Relaxed structures from a DFT study of Al substituting for Cu at the coincidence interface of Al-terminated θ-CuAl2(001) with two sheets of graphene

They can include metastable forms and reference structures, such as a clean host or a free molecule. Learned potentials proposed many of the starting structures, and made any amorphous part.

A periodic cell (64 Al and 32 Cu atoms), relaxed in r2SCAN+rVV10:
96
Lattice="11.9776 0 0 0 11.9776 0 0 0 9.5793" pbc="T T T"
Al 2.04 0.953 0
Al 8.029 0.953 0
Al 5.035 2.042 0.001
Al 11.024 2.042 0.001
Al 0.952 3.947 0
Al 6.941 3.947 0
Al 3.948 5.036 0
Al 9.937 5.036 0
Al 2.04 6.942 0
Al 8.029 6.942 0
Al 5.036 8.031 0
Al 11.024 8.031 0
Al 0.952 9.936 -0.001
Al 6.941 9.936 -0.001
Al 3.948 11.024 0
Al 9.936 11.024 0
Cu 0 0 1.197
Cu 5.989 0 1.197
Cu 2.993 2.995 1.198
Cu 8.982 2.995 1.198
Cu 0 5.989 1.197
Cu 5.989 5.989 1.198
Cu 2.993 8.984 1.197
Cu 8.982 8.984 1.197
Al 3.947 0.953 2.394
Al 9.936 0.953 2.394
Al 0.953 2.042 2.395
Al 6.942 2.041 2.395
Al 5.035 3.948 2.395
Al 11.023 3.948 2.395
Al 2.041 5.037 2.396
Al 8.03 5.037 2.396
Al 3.947 6.941 2.394
Al 9.936 6.942 2.394
Al 0.953 8.03 2.394
Al 6.942 8.03 2.395
Al 5.035 9.937 2.395
Al 11.023 9.937 2.395
Al 2.041 11.025 2.395
Al 8.03 11.026 2.395
Cu -0.001 0.001 3.592
Cu 5.988 0.001 3.592
Cu 2.995 2.994 3.592
Cu 8.983 2.994 3.592
Cu 5.988 5.989 3.592
Cu 11.976 5.99 3.592
Cu 2.995 8.983 3.592
Cu 8.983 8.983 3.592
Al 2.04 0.954 4.79
Al 8.029 0.953 4.79
Al 5.035 2.042 4.79
Al 11.024 2.042 4.79
Al 0.952 3.947 4.789
Al 6.941 3.947 4.789
Al 3.948 5.036 4.79
Al 9.936 5.036 4.79
Al 2.04 6.942 4.789
Al 8.029 6.942 4.79
Al 5.036 8.031 4.79
Al 11.024 8.031 4.79
Al 0.952 9.936 4.789
Al 6.941 9.936 4.789
Al 3.948 11.025 4.789
Al 9.937 11.025 4.789
Cu 0 0 5.987
Cu 5.989 0 5.987
Cu 2.993 2.995 5.987
Cu 8.982 2.995 5.987
Cu 0 5.989 5.987
Cu 5.989 5.988 5.987
Cu 2.994 8.984 5.987
Cu 8.982 8.984 5.987
Al 3.947 0.953 7.184
Al 9.935 0.953 7.184
Al 0.953 2.041 7.184
Al 6.942 2.041 7.184
Al 5.035 3.948 7.185
Al 11.023 3.948 7.185
Al 2.041 5.037 7.185
Al 8.03 5.037 7.185
Al 3.947 6.941 7.184
Al 9.935 6.941 7.184
Al 0.953 8.03 7.184
Al 6.942 8.03 7.184
Al 5.035 9.937 7.184
Al 11.023 9.937 7.184
Al 2.041 11.025 7.185
Al 8.03 11.025 7.185
Cu -0.001 0.001 8.382
Cu 5.988 0.001 8.382
Cu 2.995 2.994 8.382
Cu 8.983 2.994 8.382
Cu 5.988 5.989 8.382
Cu 11.976 5.99 8.382
Cu 2.995 8.983 8.381
Cu 8.983 8.983 8.382

A periodic cell (65 Al and 31 Cu atoms), relaxed in r2SCAN+rVV10:
96
Lattice="11.9776 0 0 0 11.9776 0 0 0 9.5793" pbc="T T T"
Al 0.001 -0.001 1.195
Cu 5.99 -0.001 1.195
Cu 3.011 3.011 1.196
Cu 8.967 3.012 1.196
Cu 0.001 5.988 1.195
Cu 5.99 5.988 1.195
Cu 3.011 8.966 1.194
Cu 8.966 8.967 1.195
Al 3.959 0.967 2.394
Al 9.846 0.987 2.438
Al 6.94 2.041 2.397
Al 0.988 2.132 2.437
Al 5.046 3.953 2.396
Al 11.01 3.959 2.396
Al 2.041 5.039 2.398
Al 8.025 5.048 2.397
Al 3.952 6.928 2.394
Al 9.938 6.937 2.396
Al 0.97 8.018 2.394
Al 6.931 8.025 2.395
Al 10.989 9.844 2.436
Al 5.038 9.937 2.397
Al 2.134 10.99 2.438
Al 8.02 11.01 2.396
Cu 5.989 0.001 3.592
Cu 3.019 3.002 3.6
Cu 8.975 3.018 3.599
Cu 0 5.989 3.593
Cu 5.989 5.989 3.593
Cu 3.005 8.958 3.598
Cu 8.96 8.972 3.598
Cu 0 11.976 3.564
Al 2.042 0.951 4.79
Al 8.032 0.953 4.793
Al 5.043 2.043 4.794
Al 11.026 2.044 4.791
Al 0.953 3.946 4.793
Al 6.939 3.951 4.79
Al 3.954 5.039 4.79
Al 9.939 5.041 4.794
Al 2.041 6.935 4.793
Al 8.025 6.936 4.79
Al 5.041 8.026 4.79
Al 11.025 8.03 4.794
Al 0.953 9.933 4.789
Al 6.936 9.934 4.791
Al 3.947 11.023 4.792
Al 9.935 11.025 4.788
Cu 2.998 2.998 5.986
Cu 8.979 2.999 5.986
Cu 0.002 5.988 5.985
Cu 5.99 5.988 5.985
Cu 2.998 8.979 5.984
Cu 8.98 8.979 5.984
Cu 0.001 11.976 5.985
Cu 5.99 11.976 5.985
Al 3.947 0.952 7.177
Al 9.936 0.952 7.181
Al 0.954 2.043 7.181
Al 6.937 2.042 7.176
Al 11.024 3.947 7.177
Al 5.039 3.951 7.181
Al 2.042 5.042 7.178
Al 8.027 5.041 7.18
Al 3.952 6.936 7.178
Al 9.936 6.934 7.176
Al 0.955 8.03 7.176
Al 6.94 8.024 7.179
Al 5.041 9.935 7.176
Al 11.026 9.934 7.18
Al 2.045 11.025 7.18
Al 8.033 11.025 7.177
Cu 0.002 0.001 8.406
Cu 5.989 0 8.377
Cu 3.005 3.018 8.372
Cu 8.961 3.004 8.372
Cu 0 5.989 8.377
Cu 5.988 5.988 8.377
Cu 3.019 8.972 8.37
Cu 8.975 8.96 8.37
Al 2.134 0.987 9.535
Al 10.991 2.134 9.533
Al 0.988 9.843 9.53
Al 9.846 10.99 9.532
Al 8.018 0.969 9.576
Al 5.039 2.041 9.573
Al 0.969 3.958 9.574
Al 6.93 3.952 9.575
Al 3.953 5.047 9.575
Al 9.939 5.04 9.572
Al 2.039 6.938 9.572
Al 8.024 6.93 9.575
Al 5.048 8.024 9.574
Al 11.01 8.018 9.575
Al 6.939 9.936 9.572
Al 3.96 11.008 9.575

A periodic cell (61 Al, 80 C and 29 Cu atoms), relaxed in r2SCAN+rVV10 with the first 58 atoms held:
170
Lattice="5.9905 5.9905 0 -11.981 5.9905 0 -0.4196 -0.4196 19.7198" pbc="T T T"
C -1.664 1.918 14.944
C -3.055 2.309 14.935
C 0.729 2.502 14.941
C -0.66 2.914 14.92
C -5.859 3.106 14.927
C -7.25 3.51 14.918
C -1.061 4.307 14.917
C -2.451 4.716 14.936
C -7.655 4.902 14.927
C -9.041 5.315 14.938
C -0.06 5.302 14.94
C -5.254 5.507 14.93
C 3.722 5.499 14.941
C 2.335 5.91 14.925
C -2.864 6.102 14.932
C -4.254 6.506 14.918
C -9.45 6.704 14.92
C -10.842 7.105 14.925
C 1.934 7.302 14.92
C -8.452 7.706 14.935
C 0.545 7.71 14.938
C -4.659 7.897 14.932
C -6.044 8.309 14.936
C -2.257 8.504 14.942
C -8.843 9.097 14.944
C -6.454 9.7 14.917
C -7.846 10.1 14.92
C -5.459 10.701 14.94
C -1.261 0.516 14.996
C 1.737 3.51 14.996
C -3.456 3.708 14.985
C -4.858 4.113 14.963
C 1.332 4.911 14.953
C -6.648 5.902 14.963
C -11.84 6.102 14.953
C -0.46 6.701 14.998
C -1.862 7.109 14.981
C -7.053 7.305 14.985
C -3.652 8.898 14.981
C -4.059 10.301 14.998
Cu -1.098 0.675 17.244
Cu 1.895 3.673 17.244
Cu -3.961 3.789 17.232
Cu -6.971 6.799 17.232
Cu -0.973 6.787 17.231
Cu -3.974 9.788 17.231
Al -3.086 1.701 18.49
Al -6.033 2.825 18.484
Al -0.11 2.755 18.494
Al -7.935 4.728 18.484
Al -1.942 4.727 18.487
Al 3.975 4.66 18.494
Al -10.982 5.792 18.486
Al -4.933 5.828 18.483
Al 1.022 5.769 18.486
Al -9.06 7.675 18.49
Al -3.03 7.73 18.478
Al -6.034 8.819 18.487
Al 1.416 2.115 1.132
Al -1.541 3.2 1.117
Al -5.63 5.133 1.071
Al 0.344 5.112 1.104
Al -8.641 6.239 1.085
Al -2.637 6.227 1.089
Al 3.348 6.199 1.132
Al -4.531 8.128 1.089
Al 1.471 8.112 1.086
Al -7.546 9.221 1.095
Al -1.531 9.228 1.089
Al -5.65 11.12 1.126
Cu -3.581 4.17 2.27
Cu 2.388 4.162 2.308
Cu -6.59 7.18 2.264
Cu -0.583 7.166 2.268
Cu -3.595 10.179 2.274
Cu -0.608 1.17 2.375
Al -5.622 3.219 3.432
Al -7.547 5.135 3.432
Al -1.543 5.123 3.445
Al -4.553 6.206 3.429
Al -2.626 8.137 3.431
Al -5.636 9.22 3.445
Al -2.611 2.145 3.522
Al 0.367 3.177 3.544
Al 4.416 5.158 3.543
Al -10.571 6.201 3.524
Al 1.456 6.217 3.46
Al -8.642 8.115 3.459
Cu -6.581 7.164 4.637
Cu -0.603 7.178 4.639
Cu -3.601 4.188 4.652
Cu 2.394 4.171 4.705
Cu -3.58 10.152 4.657
Cu -0.599 1.175 4.88
Al -4.561 2.137 5.797
Al -5.655 5.119 5.79
Al 0.332 5.141 5.798
Al -8.613 6.213 5.797
Al -2.655 6.23 5.78
Al -4.529 8.107 5.781
Al -7.522 9.199 5.796
Al -1.529 9.221 5.796
Al 1.497 2.149 5.929
Al -1.591 3.286 5.897
Al 3.295 6.196 5.926
Al -5.594 11.05 5.9
Cu -3.642 4.209 7.09
Cu -6.566 7.154 7.059
Cu -0.621 7.184 7.063
Cu -3.544 10.128 7.097
Cu 2.396 4.174 7.17
Al -0.597 1.179 7.455
Al -2.946 2.172 8.147
Al -5.691 3.238 8.073
Al 0.255 3.578 8.127
Al 4.533 4.776 8.129
Al -7.481 5.11 8.073
Al -10.226 6.181 8.146
Al 1.363 6.221 8.123
Al -4.534 6.254 8.056
Al -8.546 8.122 8.123
Al -2.663 8.072 8.051
Al -1.697 5.271 8.154
Al -5.498 9.072 8.151
C -1.234 0.62 11.613
C -2.626 1.022 11.612
C 1.162 1.22 11.609
C -0.231 1.623 11.611
C 2.165 2.222 11.613
C -3.031 2.416 11.606
C -4.425 2.821 11.61
C -0.635 3.015 11.611
C -2.027 3.42 11.607
C -7.224 3.615 11.627
C 1.762 3.615 11.616
C -8.616 4.019 11.62
C 0.368 4.019 11.614
C -4.829 4.214 11.62
C 4.158 4.213 11.612
C -6.221 4.618 11.629
C 2.765 4.618 11.614
C -2.433 4.812 11.606
C -3.826 5.217 11.615
C 5.161 5.217 11.611
C -9.021 5.411 11.611
C -0.036 5.412 11.614
C -10.415 5.817 11.603
C -1.428 5.816 11.609
C -6.625 6.01 11.623
C 2.362 6.01 11.612
C -8.018 6.414 11.614
C 0.968 6.415 11.608
C -4.229 6.61 11.62
C -5.622 7.013 11.618
C -1.833 7.21 11.62
C -3.226 7.613 11.624
C -8.423 7.808 11.611
C 0.563 7.809 11.611
C -0.83 8.213 11.62
C -6.027 8.406 11.61
C -7.419 8.811 11.612
C -3.629 9.006 11.619
C -5.023 9.411 11.607
C -5.427 10.804 11.608
Cu -1.041 0.732 19.645
Cu 1.951 3.729 19.626
Cu -3.993 3.763 19.601
Cu -6.997 6.767 19.598
Cu -1.002 6.76 19.602
Cu -4.002 9.758 19.605

A periodic cell (61 Al, 80 C and 29 Cu atoms), relaxed in r2SCAN+rVV10 with the first 58 atoms held:
170
Lattice="5.9905 5.9905 0 -11.981 5.9905 0 -0.4196 -0.4196 19.7198" pbc="T T T"
C -1.664 1.918 14.944
C -3.055 2.309 14.935
C 0.729 2.502 14.941
C -0.66 2.914 14.92
C -5.859 3.106 14.927
C -7.25 3.51 14.918
C -1.061 4.307 14.917
C -2.451 4.716 14.936
C -7.655 4.902 14.927
C -9.041 5.315 14.938
C -0.06 5.302 14.94
C -5.254 5.507 14.93
C 3.722 5.499 14.941
C 2.335 5.91 14.925
C -2.864 6.102 14.932
C -4.254 6.506 14.918
C -9.45 6.704 14.92
C -10.842 7.105 14.925
C 1.934 7.302 14.92
C -8.452 7.706 14.935
C 0.545 7.71 14.938
C -4.659 7.897 14.932
C -6.044 8.309 14.936
C -2.257 8.504 14.942
C -8.843 9.097 14.944
C -6.454 9.7 14.917
C -7.846 10.1 14.92
C -5.459 10.701 14.94
C -1.261 0.516 14.996
C 1.737 3.51 14.996
C -3.456 3.708 14.985
C -4.858 4.113 14.963
C 1.332 4.911 14.953
C -6.648 5.902 14.963
C -11.84 6.102 14.953
C -0.46 6.701 14.998
C -1.862 7.109 14.981
C -7.053 7.305 14.985
C -3.652 8.898 14.981
C -4.059 10.301 14.998
Cu -1.098 0.675 17.244
Cu 1.895 3.673 17.244
Cu -3.961 3.789 17.232
Cu -6.971 6.799 17.232
Cu -0.973 6.787 17.231
Cu -3.974 9.788 17.231
Al -3.086 1.701 18.49
Al -6.033 2.825 18.484
Al -0.11 2.755 18.494
Al -7.935 4.728 18.484
Al -1.942 4.727 18.487
Al 3.975 4.66 18.494
Al -10.982 5.792 18.486
Al -4.933 5.828 18.483
Al 1.022 5.769 18.486
Al -9.06 7.675 18.49
Al -3.03 7.73 18.478
Al -6.034 8.819 18.487
Al 1.45 2.092 1.095
Al -1.541 3.212 1.082
Al -5.635 5.134 1.081
Al 0.343 5.116 1.09
Al -8.618 6.204 1.122
Al -2.646 6.241 1.085
Al 3.334 6.202 1.099
Al -4.535 8.143 1.121
Al 1.459 8.12 1.083
Al -7.531 9.207 1.094
Al -1.546 9.23 1.121
Al -5.623 11.095 1.125
Cu -0.594 1.157 2.282
Cu 2.401 4.149 2.277
Cu -3.589 4.18 2.26
Cu -6.578 7.17 2.295
Cu -0.594 7.175 2.268
Cu -3.584 10.166 2.367
Al -2.623 2.133 3.435
Al -5.629 3.219 3.439
Al 0.361 3.194 3.446
Al -1.542 5.132 3.426
Al -4.53 6.224 3.445
Al 1.442 6.196 3.435
Al -7.565 5.14 3.527
Al 4.445 5.112 3.456
Al -10.547 6.179 3.525
Al -8.626 8.103 3.461
Al -2.615 8.151 3.512
Al -5.589 9.192 3.534
Cu -3.573 4.163 4.63
Cu -0.574 7.153 4.648
Cu -0.606 1.174 4.669
Cu 2.398 4.168 4.651
Cu -6.574 7.161 4.69
Cu -3.579 10.158 4.868
Al -4.518 2.106 5.772
Al 1.443 2.141 5.81
Al -1.53 3.227 5.797
Al -5.611 5.097 5.779
Al 0.353 5.099 5.797
Al -2.622 6.191 5.79
Al 3.342 6.219 5.798
Al -7.537 9.219 5.8
Al -8.604 6.268 5.913
Al -4.547 8.061 5.91
Al -1.466 9.16 5.887
Al -5.686 11.149 5.903
Cu -3.568 4.142 7.047
Cu -0.627 1.212 7.12
Cu 2.39 4.185 7.08
Cu -6.574 7.142 7.148
Cu -0.551 7.109 7.084
Al -3.571 10.165 7.436
Al -2.683 2.111 8.062
Al 0.323 3.285 8.078
Al -7.151 4.995 8.105
Al -1.545 5.08 8.085
Al 4.359 5.198 8.126
Al -4.522 6.131 8.099
Al 1.495 6.224 8.065
Al -10.544 6.522 8.146
Al -2.589 7.819 8.131
Al -8.597 8.195 8.127
Al -5.928 9.241 8.136
Al -5.455 3.039 8.16
C -1.259 0.589 11.626
C -2.651 0.992 11.622
C 1.137 1.188 11.622
C -0.256 1.592 11.624
C 2.14 2.191 11.628
C -3.056 2.385 11.614
C -4.449 2.79 11.612
C -0.66 2.984 11.62
C -2.052 3.388 11.613
C -7.25 3.584 11.627
C 1.736 3.583 11.627
C -8.642 3.988 11.62
C 0.344 3.988 11.621
C -4.854 4.183 11.623
C 4.132 4.183 11.626
C -6.247 4.587 11.63
C 2.74 4.587 11.625
C -2.457 4.781 11.609
C -3.851 5.186 11.617
C 5.136 5.186 11.625
C -9.046 5.38 11.614
C -0.061 5.38 11.615
C -10.44 5.785 11.614
C -1.453 5.785 11.609
C -6.65 5.98 11.624
C 2.336 5.979 11.619
C -8.043 6.384 11.616
C 0.943 6.384 11.61
C -4.255 6.579 11.624
C -5.647 6.983 11.621
C -1.859 7.179 11.619
C -3.251 7.583 11.627
C -8.448 7.777 11.62
C 0.537 7.777 11.611
C -0.855 8.182 11.619
C -6.052 8.376 11.616
C -7.445 8.781 11.621
C -3.655 8.975 11.622
C -5.048 9.38 11.615
C -5.452 10.772 11.619
Cu -1.037 0.724 19.614
Cu 1.955 3.725 19.612
Cu -3.999 3.768 19.596
Cu -6.993 6.762 19.609
Cu -1.007 6.767 19.603
Cu -3.996 9.754 19.636

A periodic cell (61 Al, 80 C and 29 Cu atoms), relaxed in r2SCAN+rVV10 with the first 58 atoms held:
170
Lattice="5.9905 5.9905 0 -11.981 5.9905 0 -0.4196 -0.4196 19.7198" pbc="T T T"
C -1.664 1.918 14.944
C -3.055 2.309 14.935
C 0.729 2.502 14.941
C -0.66 2.914 14.92
C -5.859 3.106 14.927
C -7.25 3.51 14.918
C -1.061 4.307 14.917
C -2.451 4.716 14.936
C -7.655 4.902 14.927
C -9.041 5.315 14.938
C -0.06 5.302 14.94
C -5.254 5.507 14.93
C 3.722 5.499 14.941
C 2.335 5.91 14.925
C -2.864 6.102 14.932
C -4.254 6.506 14.918
C -9.45 6.704 14.92
C -10.842 7.105 14.925
C 1.934 7.302 14.92
C -8.452 7.706 14.935
C 0.545 7.71 14.938
C -4.659 7.897 14.932
C -6.044 8.309 14.936
C -2.257 8.504 14.942
C -8.843 9.097 14.944
C -6.454 9.7 14.917
C -7.846 10.1 14.92
C -5.459 10.701 14.94
C -1.261 0.516 14.996
C 1.737 3.51 14.996
C -3.456 3.708 14.985
C -4.858 4.113 14.963
C 1.332 4.911 14.953
C -6.648 5.902 14.963
C -11.84 6.102 14.953
C -0.46 6.701 14.998
C -1.862 7.109 14.981
C -7.053 7.305 14.985
C -3.652 8.898 14.981
C -4.059 10.301 14.998
Cu -1.098 0.675 17.244
Cu 1.895 3.673 17.244
Cu -3.961 3.789 17.232
Cu -6.971 6.799 17.232
Cu -0.973 6.787 17.231
Cu -3.974 9.788 17.231
Al -3.086 1.701 18.49
Al -6.033 2.825 18.484
Al -0.11 2.755 18.494
Al -7.935 4.728 18.484
Al -1.942 4.727 18.487
Al 3.975 4.66 18.494
Al -10.982 5.792 18.486
Al -4.933 5.828 18.483
Al 1.022 5.769 18.486
Al -9.06 7.675 18.49
Al -3.03 7.73 18.478
Al -6.034 8.819 18.487
Al 1.451 2.094 1.095
Al -1.543 3.213 1.081
Al -5.634 5.147 1.105
Al 0.343 5.114 1.09
Al -8.606 6.218 1.123
Al -2.649 6.24 1.084
Al 3.331 6.199 1.101
Al -4.55 8.129 1.121
Al 1.46 8.123 1.085
Al -7.535 9.194 1.118
Al -1.534 9.231 1.1
Al -5.638 11.093 1.105
Cu -0.596 1.157 2.277
Cu 2.4 4.147 2.284
Cu -3.591 4.182 2.266
Cu -0.594 7.174 2.263
Cu -3.586 10.165 2.299
Cu -6.581 7.17 2.365
Al -2.626 2.135 3.434
Al -5.63 3.224 3.438
Al 0.366 3.201 3.447
Al -1.549 5.125 3.426
Al 1.44 6.192 3.436
Al -2.645 8.112 3.446
Al 4.441 5.108 3.458
Al -7.551 5.161 3.53
Al -10.523 6.212 3.463
Al -4.571 6.197 3.513
Al -8.594 8.127 3.527
Al -5.61 9.171 3.535
Cu -3.573 4.155 4.645
Cu -0.585 7.154 4.631
Cu -0.601 1.17 4.652
Cu 2.391 4.175 4.671
Cu -3.581 10.152 4.694
Cu -6.583 7.159 4.87
Al -4.521 2.107 5.771
Al 1.426 2.128 5.809
Al -1.519 3.222 5.795
Al 0.345 5.113 5.8
Al -2.615 6.201 5.79
Al 3.34 6.218 5.799
Al -1.515 9.189 5.781
Al -5.643 11.113 5.803
Al -5.583 5.051 5.885
Al -8.685 6.188 5.918
Al -4.485 8.124 5.909
Al -7.575 9.262 5.907
Cu -0.567 7.15 7.049
Cu -0.612 1.19 7.082
Cu -3.531 4.128 7.078
Cu 2.367 4.199 7.125
Cu -3.563 10.148 7.152
Al -6.593 7.15 7.442
Al -2.659 2.079 8.056
Al 0.282 3.264 8.074
Al -7.401 4.734 8.106
Al -1.508 5.133 8.088
Al 4.377 5.207 8.124
Al -10.631 6.162 8.146
Al -4.252 6.153 8.138
Al 1.459 6.25 8.067
Al -8.96 8.108 8.14
Al -2.567 8.089 8.093
Al -5.658 9.498 8.141
Al -5.444 3.04 8.165
C -1.383 0.66 11.623
C -2.775 1.063 11.619
C 1.013 1.26 11.621
C -0.38 1.664 11.622
C 2.016 2.262 11.621
C -3.179 2.456 11.611
C -4.573 2.862 11.606
C -0.784 3.056 11.619
C -2.176 3.46 11.611
C -7.373 3.655 11.624
C 1.612 3.655 11.623
C -8.766 4.059 11.62
C 0.22 4.059 11.622
C -4.978 4.255 11.615
C 4.008 4.254 11.616
C -6.37 4.659 11.624
C 2.616 4.658 11.619
C -2.581 4.853 11.605
C -3.974 5.258 11.61
C 5.012 5.258 11.621
C -9.17 5.452 11.613
C -0.184 5.451 11.615
C -10.564 5.857 11.613
C -1.577 5.856 11.608
C -6.774 6.051 11.618
C 2.212 6.05 11.616
C -8.167 6.455 11.612
C 0.819 6.455 11.61
C -4.379 6.651 11.617
C -5.771 7.055 11.615
C -1.982 7.25 11.617
C -3.375 7.654 11.623
C -8.572 7.848 11.611
C 0.413 7.848 11.607
C -0.979 8.253 11.617
C -6.176 8.447 11.61
C -7.568 8.852 11.611
C -3.778 9.046 11.62
C -5.172 9.451 11.612
C -5.577 10.844 11.619
Cu -1.038 0.725 19.612
Cu 1.956 3.725 19.616
Cu -4.002 3.769 19.599
Cu -6.994 6.762 19.631
Cu -1.006 6.765 19.6
Cu -3.996 9.755 19.615

A periodic cell (60 Al, 80 C and 30 Cu atoms), relaxed in r2SCAN+rVV10 with the first 58 atoms held:
170
Lattice="5.9905 5.9905 0 -11.981 5.9905 0 -0.4196 -0.4196 19.7198" pbc="T T T"
C -1.664 1.918 14.944
C -3.055 2.309 14.935
C 0.729 2.502 14.941
C -0.66 2.914 14.92
C -5.859 3.106 14.927
C -7.25 3.51 14.918
C -1.061 4.307 14.917
C -2.451 4.716 14.936
C -7.655 4.902 14.927
C -9.041 5.315 14.938
C -0.06 5.302 14.94
C -5.254 5.507 14.93
C 3.722 5.499 14.941
C 2.335 5.91 14.925
C -2.864 6.102 14.932
C -4.254 6.506 14.918
C -9.45 6.704 14.92
C -10.842 7.105 14.925
C 1.934 7.302 14.92
C -8.452 7.706 14.935
C 0.545 7.71 14.938
C -4.659 7.897 14.932
C -6.044 8.309 14.936
C -2.257 8.504 14.942
C -8.843 9.097 14.944
C -6.454 9.7 14.917
C -7.846 10.1 14.92
C -5.459 10.701 14.94
C -1.261 0.516 14.996
C 1.737 3.51 14.996
C -3.456 3.708 14.985
C -4.858 4.113 14.963
C 1.332 4.911 14.953
C -6.648 5.902 14.963
C -11.84 6.102 14.953
C -0.46 6.701 14.998
C -1.862 7.109 14.981
C -7.053 7.305 14.985
C -3.652 8.898 14.981
C -4.059 10.301 14.998
Cu -1.098 0.675 17.244
Cu 1.895 3.673 17.244
Cu -3.961 3.789 17.232
Cu -6.971 6.799 17.232
Cu -0.973 6.787 17.231
Cu -3.974 9.788 17.231
Al -3.086 1.701 18.49
Al -6.033 2.825 18.484
Al -0.11 2.755 18.494
Al -7.935 4.728 18.484
Al -1.942 4.727 18.487
Al 3.975 4.66 18.494
Al -10.982 5.792 18.486
Al -4.933 5.828 18.483
Al 1.022 5.769 18.486
Al -9.06 7.675 18.49
Al -3.03 7.73 18.478
Al -6.034 8.819 18.487
Al 1.434 2.111 1.113
Al -1.546 3.215 1.101
Al -5.629 5.134 1.087
Al 0.342 5.121 1.11
Al -8.629 6.229 1.098
Al -2.636 6.229 1.101
Al 3.329 6.205 1.112
Al -4.53 8.125 1.099
Al 1.459 8.124 1.101
Al -7.544 9.213 1.099
Al -1.532 9.226 1.106
Al -5.644 11.106 1.109
Cu -0.609 1.17 2.301
Cu -3.587 4.178 2.286
Cu 2.388 4.163 2.301
Cu -6.583 7.175 2.282
Cu -0.59 7.173 2.289
Cu -3.589 10.171 2.286
Al -2.631 2.142 3.48
Al -5.619 3.211 3.474
Al 0.362 3.201 3.493
Al -7.548 5.142 3.469
Al -1.556 5.14 3.476
Al 4.419 5.136 3.492
Al -10.551 6.206 3.478
Al -4.553 6.207 3.465
Al 1.435 6.202 3.48
Al -8.621 8.132 3.477
Al -2.625 8.136 3.467
Al -5.624 9.206 3.47
Cu -0.6 1.175 4.702
Cu -3.591 4.176 4.681
Cu 2.393 4.171 4.701
Cu -6.586 7.172 4.675
Cu -0.598 7.173 4.684
Cu -3.59 10.165 4.679
Al -4.538 2.125 5.843
Al -1.543 3.228 5.85
Al -5.645 5.122 5.829
Al -8.639 6.226 5.833
Al -2.647 6.222 5.838
Al -4.538 8.116 5.83
Al -7.531 9.217 5.846
Al -1.54 9.221 5.838
Al -5.639 11.109 5.848
Al 1.446 2.128 5.866
Al 0.345 5.126 5.851
Al 3.346 6.217 5.867
Cu -3.596 4.175 7.127
Cu -6.588 7.169 7.119
Cu -0.601 7.177 7.133
Cu -3.588 10.163 7.123
Cu -0.596 1.179 7.162
Cu 2.401 4.175 7.16
Al -2.688 2.103 8.101
Al -5.675 3.266 8.087
Al 0.297 3.283 8.098
Al -7.516 5.109 8.092
Al -1.541 5.12 8.108
Al 4.51 5.061 8.096
Al -10.49 6.238 8.102
Al -4.522 6.242 8.085
Al 1.468 6.256 8.106
Al -8.657 8.08 8.098
Al -2.688 8.082 8.078
Al -5.633 9.211 8.11
C -1.223 0.596 11.62
C -2.616 0.999 11.618
C 1.172 1.196 11.615
C -0.22 1.6 11.618
C 2.175 2.199 11.617
C -3.02 2.393 11.61
C -4.414 2.798 11.61
C -0.624 2.992 11.616
C -2.017 3.396 11.611
C -7.214 3.592 11.626
C 1.772 3.591 11.62
C -8.606 3.995 11.619
C 0.379 3.996 11.618
C -4.818 4.191 11.619
C 4.168 4.19 11.615
C -6.211 4.595 11.628
C 2.775 4.595 11.618
C -2.422 4.789 11.607
C -3.815 5.194 11.615
C 5.172 5.194 11.616
C -9.01 5.388 11.61
C -0.025 5.388 11.613
C -10.404 5.793 11.607
C -1.418 5.793 11.608
C -6.614 5.987 11.62
C 2.372 5.987 11.615
C -8.008 6.391 11.611
C 0.978 6.392 11.608
C -4.219 6.587 11.62
C -5.611 6.99 11.616
C -1.823 7.186 11.618
C -3.215 7.59 11.624
C -8.412 7.785 11.609
C 0.573 7.785 11.61
C -0.819 8.19 11.618
C -6.016 8.383 11.607
C -7.409 8.788 11.61
C -3.619 8.983 11.619
C -5.012 9.387 11.608
C -5.417 10.78 11.612
Cu -1.042 0.731 19.621
Cu 1.95 3.73 19.622
Cu -3.997 3.766 19.607
Cu -6.995 6.764 19.604
Cu -1.005 6.763 19.61
Cu -3.997 9.756 19.609
